Relaxed structures from a DFT study of F on O's site next to N on O's site in HfZrO4 (Pc)

They can include metastable forms and reference structures, such as a clean host or a free molecule. Learned potentials proposed many of the starting structures, and made any amorphous part.

A periodic cell (FHf24NO94Zr24, charge -1, net moment 1 μB), relaxed in DD-r2SCAN (20.5% exact exchange):
144
Lattice="-5.2573 -10.0683 5.0593 -5.2122 5.0342 -10.1186 5.2723 -5.0342 -10.1186" pbc="T T T"
Zr -0.099 -1.192 -17.691
O -1.353 -4.861 -16.458
O -1.345 0.178 -16.438
O -0.663 -2.187 -15.891
Hf -2.412 -6.212 -15.181
Hf 0.213 -3.955 -15.239
Hf -2.398 -1.198 -15.187
O -3.808 -5.236 -13.932
O -1.202 -4.832 -13.946
O -3.808 -0.231 -13.923
O -1.225 0.254 -13.933
O -1.89 -2.235 -13.452
O -4.517 -7.906 -13.369
O -1.886 -7.187 -13.38
O -4.536 -2.895 -13.37
F 0.693 -2.8 -13.384
Zr -0.078 -6.163 -12.687
Zr -2.748 -3.862 -12.666
Zr -2.735 -8.875 -12.649
Zr -5.37 -6.215 -12.647
Zr 2.551 -3.93 -12.627
Zr -2.744 1.143 -12.645
Zr -0.266 -1.06 -12.545
O -3.987 -10.247 -11.385
O -1.371 -9.877 -11.375
O -3.981 -5.23 -11.383
O 3.886 -4.875 -11.362
O -1.344 -4.823 -11.39
O -3.98 -0.181 -11.383
O 1.267 -5.232 -11.327
O -1.331 0.354 -11.262
O 1.898 -2.842 -10.858
O -3.305 -7.878 -10.833
O -5.927 -7.218 -10.829
O -0.677 -7.207 -10.815
O -3.313 -2.84 -10.849
O -5.928 -2.183 -10.821
O -0.705 -2.164 -10.8
O -3.322 2.205 -10.828
Hf -2.44 -11.238 -10.118
Hf -5.036 -8.906 -10.114
Hf 0.189 -8.894 -10.123
Hf -2.4 -6.202 -10.127
Hf 2.819 -6.221 -10.099
Hf -5.026 -3.871 -10.125
Hf 0.207 -3.862 -10.1
Hf -2.411 -1.155 -10.123
Hf -5.034 1.169 -10.12
O -3.818 -10.232 -8.872
O -1.192 -9.892 -8.859
O -3.791 -5.217 -8.862
O 4.064 -4.858 -8.854
O -6.413 -4.842 -8.858
O -1.178 -4.849 -8.855
O -3.807 -0.184 -8.877
O -6.433 0.184 -8.872
O 1.442 -5.218 -8.84
O -1.177 0.186 -8.808
O -1.954 -12.252 -8.325
O -4.536 -7.9 -8.302
O 0.704 -7.914 -8.311
O -7.15 -7.179 -8.276
O -1.911 -7.198 -8.308
O 3.325 -7.202 -8.294
O -4.53 -2.878 -8.316
O 0.714 -2.869 -8.3
O -7.164 -2.16 -8.309
O -1.919 -2.161 -8.305
O -4.533 2.151 -8.308
Zr -0.159 -11.259 -7.593
Zr -2.773 -8.897 -7.587
Zr 2.468 -8.901 -7.597
Zr -5.377 -6.21 -7.572
Zr -0.14 -6.219 -7.582
Zr -8 -3.859 -7.586
Zr 2.492 -3.86 -7.573
Zr -2.755 -3.849 -7.576
Zr -5.386 -1.193 -7.619
Zr -0.148 -1.188 -7.553
Zr -2.75 1.175 -7.587
O -4.01 -0.2 -6.376
O 1.23 -10.272 -6.329
O -3.975 -10.22 -6.278
O -1.381 -9.884 -6.319
O -9.246 -5.216 -6.314
O -4 -5.2 -6.317
O 1.237 -5.223 -6.319
O -1.381 -4.851 -6.318
O -6.628 -4.825 -6.316
O -1.398 0.198 -6.279
O -0.725 -12.267 -5.782
O -3.32 -7.86 -5.771
O 1.902 -7.901 -5.793
O -0.702 -7.215 -5.765
O -8.573 -2.857 -5.766
O 1.93 -2.86 -5.759
O -3.323 -2.845 -5.755
O -5.943 -2.175 -5.779
O -0.692 -2.191 -5.762
O -3.353 2.191 -5.78
O -5.906 -7.149 -5.718
Hf 0.185 -13.938 -5.051
Hf -2.458 -11.237 -5.067
Hf 0.175 -8.911 -5.067
Hf -7.672 -6.2 -5.059
Hf -2.435 -6.195 -5.056
Hf -5.054 -3.853 -5.052
Hf 0.187 -3.872 -5.06
Hf -5.036 -8.871 -5.021
Hf -2.473 -1.141 -5.006
O -3.816 -10.254 -3.774
O -1.208 -9.887 -3.801
O -9.055 -5.216 -3.799
O -3.823 -5.228 -3.8
O -6.443 -4.836 -3.794
O -1.2 -4.849 -3.8
N -3.839 -0.111 -3.787
O -1.143 0.157 -3.771
O -1.926 -12.24 -3.255
O 0.709 -2.895 -3.253
O -4.539 -7.903 -3.204
O -7.17 -7.191 -3.242
O -1.928 -7.196 -3.241
O -4.546 -2.888 -3.231
O -1.909 -2.178 -3.222
Zr -2.769 -8.895 -2.51
Zr -5.403 -6.204 -2.523
Zr -0.148 -6.222 -2.533
Zr -2.775 -3.86 -2.525
Zr -0.124 -1.211 -2.514
O -1.392 -9.887 -1.253
O -4.021 -5.229 -1.259
O -1.391 -4.854 -1.265
O -4.019 -10.259 -1.24
O -3.333 -7.897 -0.688
O -5.963 -7.212 -0.703
O -3.328 -2.875 -0.69
O -0.718 -2.188 -0.695
Hf -2.439 -11.249 0.022
Hf -5.075 -8.901 0.007
Hf -2.455 -6.202 -0.007
O -3.816 -10.258 1.27
O -3.845 -5.231 1.254
O -4.573 -7.913 1.82

A periodic cell (FHf24NO94Zr24, charge +2), relaxed in r2SCAN:
144
Lattice="-5.2808 -10.1022 5.078 -5.2348 5.0511 -10.1561 5.2962 -5.0511 -10.1561" pbc="T T T"
Zr -0.109 -1.183 -17.779
O -1.349 -4.86 -16.495
O -1.345 0.191 -16.493
O -0.68 -2.18 -15.955
Hf -2.377 -6.233 -15.266
Hf 0.238 -3.831 -15.263
Hf -2.412 -1.157 -15.229
O -1.193 -4.76 -13.986
O -3.793 -0.183 -13.963
O -1.149 0.201 -13.974
O -3.75 -5.282 -13.943
O -4.412 -7.903 -13.436
N -1.536 -7.374 -13.437
O -4.538 -2.9 -13.426
O 0.724 -2.892 -13.397
O -1.916 -2.136 -13.4
Zr -2.757 -8.999 -12.692
Zr -5.369 -6.232 -12.687
Zr -0.098 -5.932 -12.695
Zr -2.774 -3.833 -12.687
Zr 2.537 -3.826 -12.668
Zr -0.116 -1.172 -12.69
Zr -2.755 1.177 -12.691
O -3.981 -10.302 -11.409
O -1.31 -9.86 -11.396
O -4.027 -5.226 -11.388
O -1.402 -4.896 -11.395
O 3.88 -4.871 -11.403
O -4.007 -0.199 -11.41
O -1.377 0.188 -11.417
O 1.262 -5.178 -11.35
O -3.263 -7.895 -10.88
O -5.937 -7.249 -10.868
O -3.329 -2.856 -10.863
O -5.955 -2.202 -10.883
O -0.694 -2.193 -10.862
O -3.344 2.177 -10.868
O 1.95 -2.829 -10.849
F -0.64 -7.194 -10.742
Hf -5.042 -8.928 -10.154
Hf -2.429 -1.171 -10.158
Hf -2.408 -11.267 -10.147
Hf 0.271 -9.034 -10.112
Hf -2.52 -6.182 -10.094
Hf 2.824 -6.216 -10.148
Hf -5.079 -3.869 -10.142
Hf 0.212 -3.821 -10.083
Hf -5.051 1.17 -10.142
O -3.797 -10.287 -8.885
O -1.162 -9.925 -8.87
O -3.824 -5.224 -8.863
O 1.458 -5.232 -8.859
O -6.452 -4.873 -8.889
O -1.187 -4.859 -8.874
O 4.091 -4.852 -8.889
O -3.807 -0.188 -8.891
O -6.454 0.188 -8.893
O -1.172 0.195 -8.888
O -4.531 -7.921 -8.364
O 0.732 -7.923 -8.366
O -1.909 -7.223 -8.356
O 3.351 -7.22 -8.362
O -7.187 -2.182 -8.371
O -1.915 -12.263 -8.34
O -7.199 -7.225 -8.341
O -4.552 -2.883 -8.337
O 0.731 -2.862 -8.313
O -1.919 -2.165 -8.328
O -4.558 2.159 -8.328
Zr -0.125 -11.3 -7.582
Zr -2.756 -8.916 -7.601
Zr 2.512 -8.905 -7.599
Zr -5.419 -6.262 -7.618
Zr -0.136 -6.235 -7.597
Zr -8.052 -3.87 -7.635
Zr 2.514 -3.865 -7.595
Zr -2.775 -3.84 -7.575
Zr -5.396 -1.172 -7.633
Zr -0.138 -1.16 -7.604
Zr -2.761 1.177 -7.614
O -4.022 -10.28 -6.332
O 1.251 -10.28 -6.337
O -1.383 -9.913 -6.324
O -4.046 -5.265 -6.326
O -9.314 -5.248 -6.344
O 1.24 -5.235 -6.324
O -6.687 -4.879 -6.35
O -1.409 -4.862 -6.313
O -4.023 -0.183 -6.331
O -1.387 0.198 -6.332
O -6.011 -2.209 -5.897
O -0.708 -12.302 -5.79
O -3.338 -7.895 -5.795
O 1.927 -7.897 -5.792
O -5.991 -7.26 -5.808
O -0.722 -7.241 -5.777
O -3.41 -2.852 -5.754
O 1.926 -2.859 -5.776
O -8.615 -2.847 -5.822
O -0.739 -2.196 -5.783
O -3.324 2.202 -5.773
Hf -5.184 -3.915 -5.167
Hf 0.202 -13.979 -5.079
Hf -2.434 -11.259 -5.059
Hf -5.071 -8.926 -5.084
Hf 0.194 -8.926 -5.087
Hf -7.726 -6.257 -5.081
Hf -2.465 -6.206 -5.054
Hf 0.188 -3.87 -5.077
Hf -2.462 -1.176 -5.092
O -3.819 -10.274 -3.802
O -1.173 -9.904 -3.802
O -9.12 -5.274 -3.822
O -6.484 -4.96 -3.843
O -3.843 -5.028 -3.789
O -1.171 -4.871 -3.796
O -3.843 -0.172 -3.801
O -1.215 0.171 -3.806
O -5.351 -2.751 -3.352
O -1.894 -12.276 -3.257
O -4.541 -7.884 -3.299
O 0.658 -2.885 -3.252
O -2.073 -2.179 -3.263
O -7.204 -7.236 -3.248
O -1.957 -7.182 -3.238
Zr -2.769 -8.916 -2.53
Zr -5.411 -6.241 -2.539
Zr -0.12 -6.246 -2.545
Zr -2.666 -3.921 -2.457
Zr -0.173 -1.185 -2.533
O -4.044 -10.291 -1.259
O -1.408 -9.92 -1.259
O -3.983 -5.275 -1.251
O -1.371 -4.884 -1.242
O -3.458 -2.812 -0.81
O -3.358 -7.936 -0.706
O -5.976 -7.226 -0.716
O -0.782 -2.236 -0.743
Hf -2.46 -11.276 -0.001
Hf -5.103 -8.938 0.002
Hf -2.442 -6.276 0.005
O -3.859 -10.298 1.26
O -3.839 -5.237 1.261
O -4.594 -7.936 1.807

A periodic cell (FHf24NO94Zr24), relaxed in r2SCAN:
144
Lattice="-5.2808 -10.1022 5.078 -5.2348 5.0511 -10.1561 5.2962 -5.0511 -10.1561" pbc="T T T"
Zr -0.093 -1.2 -17.738
O -1.357 -4.879 -16.513
O -1.356 0.184 -16.475
O -0.662 -2.186 -15.898
Hf 0.223 -3.979 -15.309
Hf -2.424 -6.229 -15.234
Hf -2.409 -1.191 -15.229
O -3.815 -5.248 -13.973
O -1.212 -4.801 -13.989
O -3.807 -0.198 -13.968
O -1.2 0.245 -13.958
O -4.532 -7.932 -13.409
O -1.893 -7.195 -13.426
O -4.531 -2.885 -13.419
F 0.686 -2.804 -13.409
O -1.884 -2.133 -13.384
Zr -2.737 -8.9 -12.693
Zr -5.383 -6.228 -12.697
Zr -0.076 -6.173 -12.736
Zr 2.572 -3.951 -12.671
Zr -2.753 -3.864 -12.704
Zr -2.781 1.203 -12.704
Zr -0.19 -1.039 -12.645
O -4.002 -10.274 -11.408
O -1.376 -9.911 -11.414
O -3.992 -5.238 -11.423
O 1.273 -5.246 -11.365
O 3.904 -4.892 -11.391
O -1.35 -4.839 -11.427
O -4.005 -0.186 -11.422
O -1.381 0.216 -11.406
O -3.317 -7.905 -10.855
O -5.951 -7.237 -10.865
O -3.319 -2.86 -10.864
O 1.913 -2.841 -10.902
O -5.952 -2.192 -10.859
O -0.688 -2.172 -10.878
O -3.328 2.201 -10.87
O -0.679 -7.233 -10.849
Hf -2.439 -11.285 -10.161
Hf -5.055 -8.916 -10.162
Hf 0.192 -8.921 -10.158
Hf -2.401 -6.217 -10.167
Hf -5.055 -3.884 -10.162
Hf -5.063 1.164 -10.157
Hf 2.837 -6.246 -10.125
Hf 0.21 -3.864 -10.145
Hf -2.434 -1.183 -10.15
O -3.854 -10.318 -8.873
O -1.206 -9.917 -8.889
O -3.808 -5.245 -8.892
O 1.457 -5.236 -8.868
O -6.439 -4.857 -8.891
O -1.178 -4.859 -8.889
O 4.095 -4.875 -8.87
O -3.818 -0.192 -8.91
O -6.461 0.187 -8.901
O -1.183 0.189 -8.881
O -1.966 -12.295 -8.357
O -4.559 -7.943 -8.328
O 0.705 -7.944 -8.329
O -7.19 -7.198 -8.323
O -1.924 -7.216 -8.332
O 3.341 -7.223 -8.304
O -4.552 -2.895 -8.343
O 0.72 -2.876 -8.335
O -7.199 -2.17 -8.342
O -1.923 -2.171 -8.346
O -4.559 2.156 -8.336
Zr -0.162 -11.298 -7.619
Zr -2.772 -8.913 -7.613
Zr 2.48 -8.933 -7.622
Zr -5.395 -6.225 -7.612
Zr -0.134 -6.234 -7.613
Zr -8.035 -3.872 -7.611
Zr -2.767 -3.869 -7.606
Zr 2.507 -3.874 -7.599
Zr -5.414 -1.204 -7.648
Zr -0.144 -1.189 -7.591
Zr -2.763 1.18 -7.624
O -4.023 -0.21 -6.403
O -4.041 -10.261 -6.315
O 1.227 -10.299 -6.343
O -1.409 -9.927 -6.334
O -9.287 -5.238 -6.325
O -4.023 -5.233 -6.333
O 1.243 -5.245 -6.331
O -6.655 -4.856 -6.335
O -1.389 -4.868 -6.338
O -1.403 0.201 -6.315
O -0.72 -12.313 -5.793
O -3.334 -7.903 -5.779
O 1.933 -7.927 -5.777
O -5.963 -7.229 -5.775
O -0.703 -7.246 -5.786
O -8.607 -2.863 -5.779
O -3.334 -2.857 -5.776
O 1.938 -2.865 -5.776
O -5.97 -2.184 -5.793
O -0.696 -2.196 -5.792
O -3.372 2.202 -5.805
Hf 0.193 -13.986 -5.059
Hf -2.458 -11.287 -5.074
Hf 0.181 -8.935 -5.08
Hf -7.708 -6.217 -5.075
Hf -2.442 -6.22 -5.073
Hf -5.07 -3.862 -5.07
Hf 0.181 -3.88 -5.089
Hf -5.071 -8.898 -5.041
Hf -2.483 -1.143 -5.033
O -3.825 -10.288 -3.799
O -1.199 -9.913 -3.811
O -9.084 -5.238 -3.799
O -3.832 -5.246 -3.81
O -6.463 -4.854 -3.81
O -1.198 -4.861 -3.815
N -3.858 -0.106 -3.807
O -1.149 0.163 -3.789
O -1.931 -12.278 -3.267
O -7.198 -7.218 -3.263
O -1.933 -7.219 -3.256
O 0.695 -2.892 -3.267
O -4.566 -7.931 -3.24
O -4.57 -2.894 -3.241
O -1.926 -2.175 -3.235
Zr -2.778 -8.921 -2.529
Zr -5.42 -6.22 -2.533
Zr -0.149 -6.232 -2.54
Zr -2.788 -3.866 -2.534
Zr -0.134 -1.202 -2.52
O -1.4 -9.915 -1.258
O -4.043 -5.243 -1.256
O -1.405 -4.869 -1.264
O -4.038 -10.292 -1.249
O -3.354 -7.916 -0.701
O -5.994 -7.24 -0.705
O -3.343 -2.88 -0.681
O -0.719 -2.201 -0.692
Hf -2.457 -11.273 0.005
Hf -5.094 -8.929 0.004
Hf -2.469 -6.223 -0.008
O -3.831 -10.293 1.275
O -3.863 -5.254 1.265
O -4.597 -7.941 1.827

A periodic cell (FHf24NO94Zr24, charge -1, net moment 1 μB), relaxed in r2SCAN:
144
Lattice="-5.2808 -10.1022 5.078 -5.2348 5.0511 -10.1561 5.2962 -5.0511 -10.1561" pbc="T T T"
Zr -0.098 -1.198 -17.755
O -1.359 -4.877 -16.516
O -1.354 0.177 -16.496
O -0.666 -2.195 -15.932
Hf 0.219 -3.971 -15.3
Hf -2.421 -6.232 -15.24
Hf -2.407 -1.2 -15.242
O -3.821 -5.257 -13.984
O -1.204 -4.83 -13.998
O -3.829 -0.235 -13.978
O -1.218 0.274 -13.988
O -1.905 -2.2 -13.463
O -4.538 -7.936 -13.418
O -1.897 -7.204 -13.43
O -4.558 -2.907 -13.42
F 0.685 -2.806 -13.413
Zr -2.742 -8.904 -12.699
Zr -5.39 -6.234 -12.699
Zr -0.078 -6.178 -12.738
Zr -2.758 -3.871 -12.714
Zr 2.565 -3.943 -12.674
Zr -2.761 1.145 -12.689
Zr -0.256 -1.037 -12.616
O -4.004 -10.282 -11.422
O -1.378 -9.91 -11.413
O -3.998 -5.246 -11.424
O 1.271 -5.248 -11.368
O 3.903 -4.892 -11.4
O -1.351 -4.837 -11.429
O -4.002 -0.19 -11.419
O -1.335 0.325 -11.316
O -3.315 -7.902 -10.87
O -5.95 -7.245 -10.872
O -0.678 -7.234 -10.853
O -3.328 -2.848 -10.881
O 1.913 -2.849 -10.892
O -5.956 -2.195 -10.859
O -0.708 -2.173 -10.865
O -3.336 2.211 -10.856
Hf -2.448 -11.279 -10.158
Hf -5.053 -8.933 -10.161
Hf 0.191 -8.923 -10.163
Hf -2.406 -6.22 -10.169
Hf -5.049 -3.886 -10.165
Hf -2.423 -1.171 -10.152
Hf -5.055 1.17 -10.159
Hf 2.834 -6.242 -10.138
Hf 0.207 -3.867 -10.146
O -3.841 -10.285 -8.895
O -1.198 -9.921 -8.891
O -3.805 -5.239 -8.897
O 1.453 -5.238 -8.875
O -1.179 -4.86 -8.889
O 4.089 -4.873 -8.885
O -6.439 -4.849 -8.889
O -3.817 -0.188 -8.908
O -6.458 0.188 -8.905
O -1.176 0.187 -8.844
O -1.966 -12.29 -8.355
O -4.554 -7.934 -8.334
O 0.703 -7.944 -8.34
O -7.18 -7.2 -8.316
O -1.921 -7.217 -8.339
O 3.336 -7.223 -8.322
O -4.552 -2.89 -8.347
O 0.713 -2.879 -8.337
O -7.201 -2.165 -8.34
O -1.928 -2.17 -8.339
O -4.56 2.152 -8.334
Zr -0.158 -11.297 -7.624
Zr -2.78 -8.923 -7.618
Zr 2.48 -8.932 -7.628
Zr -5.407 -6.236 -7.605
Zr -0.137 -6.237 -7.615
Zr -8.033 -3.875 -7.617
Zr -2.768 -3.868 -7.608
Zr 2.505 -3.873 -7.606
Zr -5.411 -1.2 -7.65
Zr -0.145 -1.194 -7.579
Zr -2.761 1.178 -7.618
O 1.233 -10.304 -6.35
O -4.028 -0.204 -6.398
O -4 -10.26 -6.31
O -1.391 -9.918 -6.339
O -9.288 -5.237 -6.333
O -4.018 -5.222 -6.338
O 1.243 -5.241 -6.341
O -1.388 -4.867 -6.34
O -6.658 -4.843 -6.333
O -1.408 0.2 -6.299
O -0.724 -12.311 -5.801
O -3.334 -7.89 -5.789
O 1.916 -7.924 -5.806
O -0.704 -7.242 -5.785
O -8.609 -2.864 -5.783
O -3.337 -2.853 -5.775
O 1.937 -2.864 -5.786
O -5.969 -2.185 -5.798
O -0.696 -2.2 -5.78
O -3.369 2.201 -5.797
O -5.939 -7.19 -5.744
Hf 0.19 -13.986 -5.071
Hf -2.463 -11.277 -5.087
Hf 0.178 -8.94 -5.086
Hf -7.704 -6.223 -5.078
Hf -2.445 -6.217 -5.078
Hf -5.073 -3.867 -5.074
Hf 0.19 -3.886 -5.082
Hf -5.057 -8.907 -5.041
Hf -2.485 -1.144 -5.026
O -3.826 -10.292 -3.792
O -1.208 -9.916 -3.815
O -9.09 -5.238 -3.81
O -3.837 -5.249 -3.814
O -1.206 -4.861 -3.816
O -6.466 -4.849 -3.807
N -3.855 -0.108 -3.804
O -1.146 0.16 -3.785
O -1.936 -12.279 -3.271
O -7.205 -7.212 -3.252
O -1.941 -7.219 -3.255
O 0.703 -2.907 -3.268
O -4.564 -7.933 -3.221
O -4.57 -2.897 -3.244
O -1.925 -2.179 -3.231
Zr -2.78 -8.925 -2.523
Zr -5.425 -6.224 -2.534
Zr -0.149 -6.241 -2.547
Zr -2.788 -3.873 -2.538
Zr -0.123 -1.215 -2.526
O -1.401 -9.921 -1.255
O -4.042 -5.246 -1.26
O -1.401 -4.87 -1.267
O -4.041 -10.291 -1.244
O -3.35 -7.919 -0.691
O -5.991 -7.239 -0.702
O -3.344 -2.882 -0.688
O -0.721 -2.199 -0.694
Hf -2.446 -11.29 0.021
Hf -5.096 -8.931 0.005
Hf -2.464 -6.224 -0.01
O -3.831 -10.296 1.273
O -3.86 -5.253 1.259
O -4.597 -7.942 1.827
